Relaxed crystal structures

NaLi3SiO4 (I41/a), relaxed in r2SCAN:
{"group": "I4_1/a", "origin": 2, "cell": {"a": 10.732, "c": 12.568}, "sites": [["Na", "16f", 0.7633, 1.0283, 0.8453], ["Si", "16f", 0.0381, 0.0692, 0.8055], ["Li", "16f", 0.0203, 0.092, 0.056], ["Li", "16f", 0.0001, 0.1147, 0.3211], ["Li", "16f", 0.0299, 0.0896, 0.5632], ["O", "16f", 0.0826, 0.9235, 0.8165], ["O", "16f", 0.1636, 0.155, 0.7972], ["O", "16f", 0.9599, 0.1015, 0.9139], ["O", "16f", 0.9481, 0.0768, 0.7009]]}

NaLi3SiO4 (P42), relaxed in r2SCAN:
{"group": "P4_2", "cell": {"a": 7.654, "c": 6.247}, "sites": [["Na", "2a", 0, 0, 0.05], ["Na", "2b", 0.5, 0.5, 0.1316], ["Si", "4d", 0.2097, 0.3431, -0.1187], ["Li", "4d", 0.2088, 0.3553, 0.3822], ["Li", "4d", 0.3441, 0.125, 0.1411], ["Li", "4d", 0.348, 0.1239, 0.6258], ["O", "4d", 0.404, 0.2522, -0.1176], ["O", "4d", 0.2361, 0.5547, -0.1193], ["O", "4d", 0.1136, 0.2775, 0.1018], ["O", "4d", 0.1129, 0.2728, 0.6631]]}

NaLi3SiO4 (P42/m), relaxed in r2SCAN:
{"group": "P4_2/m", "cell": {"a": 7.662, "c": 6.274}, "sites": [["Na", "2e", 0, 0, 0.25], ["Na", "2f", 0.5, 0.5, 0.25], ["Si", "4j", 0.2101, 0.3437, 0], ["Li", "4j", 0.209, 0.3552, 0.5], ["Li", "8k", 0.3494, 0.1249, 0.2576], ["O", "4j", 0.4035, 0.2514, 0], ["O", "4j", 0.2384, 0.5551, 0], ["O", "8k", 0.113, 0.2784, 0.2189]]}

Li4SiO4 (P42/m), relaxed in r2SCAN:
{"group": "P4_2/m", "cell": {"a": 7.415, "c": 6.404}, "sites": [["Li", "2a", 0, 0, 0], ["Li", "2f", 0.5, 0.5, 0.25], ["Li", "4j", 0.1561, 0.3047, 0], ["Li", "8k", 0.1527, 0.6281, 0.2602], ["Si", "4j", 0.2938, 0.8318, 0], ["O", "4j", 0.0901, 0.7445, 0], ["O", "4j", 0.2652, 0.0505, 0], ["O", "8k", 0.2396, 0.3907, 0.2856]]}

KLi2BO3 (Amm2), relaxed in r2SCAN:
{"group": "Amm2", "cell": {"a": 4.661, "b": 9.005, "c": 4.886}, "sites": [["K", "2a", 0, 0, 0], ["Li", "4e", 0.5, 0.1775, 0.1445], ["B", "2b", 0.5, 0, 0.6255], ["O", "2b", 0.5, 0, 0.3435], ["O", "4e", 0.5, 0.1321, 0.7716]]}

KLi2BO3 (Amm2), relaxed in PBEsol:
{"group": "Amm2", "cell": {"a": 4.639, "b": 9.035, "c": 4.882}, "sites": [["K", "2a", 0, 0, 0], ["Li", "4e", 0.5, 0.1776, 0.1506], ["B", "2b", 0.5, 0, 0.6302], ["O", "2b", 0.5, 0, 0.3471], ["O", "4e", 0.5, 0.1321, 0.777]]}

NaLi2BO3 (Imm2), relaxed in r2SCAN:
{"group": "Imm2", "cell": {"a": 3.402, "b": 7.866, "c": 4.857}, "sites": [["Na", "2a", 0, 0, 0], ["Li", "4d", 0, 0.271, 0.3807], ["B", "2b", 0, 0.5, 0.9284], ["O", "2b", 0, 0.5, 0.2078], ["O", "4d", 0, 0.3471, 0.7807]]}

Na3Li5Si2O8 (I41), relaxed in r2SCAN:
{"group": "I4_1", "cell": {"a": 10.939, "c": 12.797}, "sites": [["Na", "8b", 0.7674, 0.2905, 0.8453], ["Na", "8b", 0.2312, 0.2214, 0.1381], ["Na", "8b", -0.0019, 0.3754, 0.3102], ["Li", "8b", 1.009, 0.1277, 0.6654], ["Si", "8b", 0.0433, 0.3196, 0.7907], ["Si", "8b", 0.9516, 0.1898, 0.1832], ["Li", "8b", 0.0172, 0.3459, 0.045], ["Li", "8b", 0.9768, 0.1729, 0.9305], ["Li", "8b", 0.0316, 0.3408, 0.5511], ["Li", "8b", 0.9691, 0.1582, 0.4247], ["O", "8b", 0.0828, 0.1753, 0.8052], ["O", "8b", 0.9043, 0.33, 0.165], ["O", "8b", 0.1685, 0.4014, 0.7812], ["O", "8b", 0.8305, 0.1048, 0.2021], ["O", "8b", 0.9694, 0.3591, 0.898], ["O", "8b", 0.0243, 0.162, 0.0738], ["O", "8b", 0.955, 0.3296, 0.6885], ["O", "8b", 0.0479, 0.1767, 0.2814]]}

Na3Li5Si2O8 (Cc), relaxed in r2SCAN:
{"group": "Ia", "cell": {"a": 10.955, "b": 12.782, "c": 10.923, "beta": 89.9}, "sites": [["Na", "4a", 0.028, 0.8531, 0.763], ["Na", "4a", 0.4656, 0.8486, 0.2302], ["Na", "4a", 0.0126, 0.096, 0.7156], ["Na", "4a", 0.9778, 0.603, 0.7805], ["Na", "4a", 0.1189, 0.3191, 0.999], ["Na", "4a", 0.2414, 0.5724, 0.6217], ["Li", "4a", 0.3788, 0.3247, 0.0019], ["Li", "4a", 0.7446, 0.0732, 0.8592], ["Li", "4a", 0.0857, 0.0588, 0.016], ["Li", "4a", 0.4108, 0.055, 0.9749], ["Li", "4a", 0.2718, 0.3052, 0.6629], ["Li", "4a", 0.7277, 0.8087, 0.8376], ["Li", "4a", 0.0845, 0.5635, 0.0251], ["Li", "4a", 0.402, 0.5628, 0.9633], ["Li", "4a", 0.2734, 0.8154, 0.6543], ["Li", "4a", 0.7114, 0.3109, 0.8384], ["Si", "4a", 0.0584, 0.8007, 0.0366], ["Si", "4a", 0.4277, 0.8078, 0.949], ["Si", "4a", 0.291, 0.0527, 0.6833], ["Si", "4a", 0.7015, 0.5552, 0.8145], ["O", "4a", 0.9152, 0.818, 0.0753], ["O", "4a", 0.5679, 0.8212, 0.8972], ["O", "4a", 0.3345, 0.0582, 0.8264], ["O", "4a", 0.6602, 0.5794, 0.6723], ["O", "4a", 0.1367, 0.7833, 0.1626], ["O", "4a", 0.3369, 0.7985, 0.8301], ["O", "4a", 0.4119, 0.0421, 0.5954], ["O", "4a", 0.5754, 0.5382, 0.8929], ["O", "4a", 0.1001, 0.9084, 0.9636], ["O", "4a", 0.4089, 0.9147, 0.0285], ["O", "4a", 0.2232, 0.1642, 0.6602], ["O", "4a", 0.7796, 0.6598, 0.8565], ["O", "4a", 0.0656, 0.6998, 0.9451], ["O", "4a", 0.414, 0.7056, 0.0396], ["O", "4a", 0.1953, 0.9548, 0.6696], ["O", "4a", 0.7897, 0.4518, 0.8233]]}

Na3Li5Si2O8 (C2/c), relaxed in r2SCAN:
{"group": "I2/a", "cell": {"a": 10.908, "b": 12.793, "c": 10.975, "beta": 88.63}, "sites": [["Na", "8f", 0.0382, 0.8548, 0.7707], ["Na", "8f", 0.0162, 0.099, 0.7217], ["Na", "8f", 0.1201, 0.3224, 0.9977], ["Li", "8f", 0.2442, 0.5723, 0.6266], ["Li", "8f", 0.0926, 0.0544, 0.0159], ["Li", "8f", 0.2752, 0.3091, 0.6653], ["Li", "8f", 0.093, 0.564, 0.0314], ["Li", "8f", 0.2804, 0.8127, 0.6598], ["Si", "8f", 0.0722, 0.8082, 0.0446], ["Si", "8f", 0.2958, 0.0498, 0.6906], ["O", "8f", 0.9294, 0.8273, 0.0906], ["O", "8f", 0.3344, 0.063, 0.8333], ["O", "8f", 0.1545, 0.7972, 0.1671], ["O", "8f", 0.4206, 0.033, 0.6071], ["O", "8f", 0.1086, 0.9129, 0.9656], ["O", "8f", 0.2279, 0.1609, 0.6586], ["O", "8f", 0.0818, 0.7047, 0.9569], ["O", "8f", 0.2003, 0.9521, 0.6773]]}
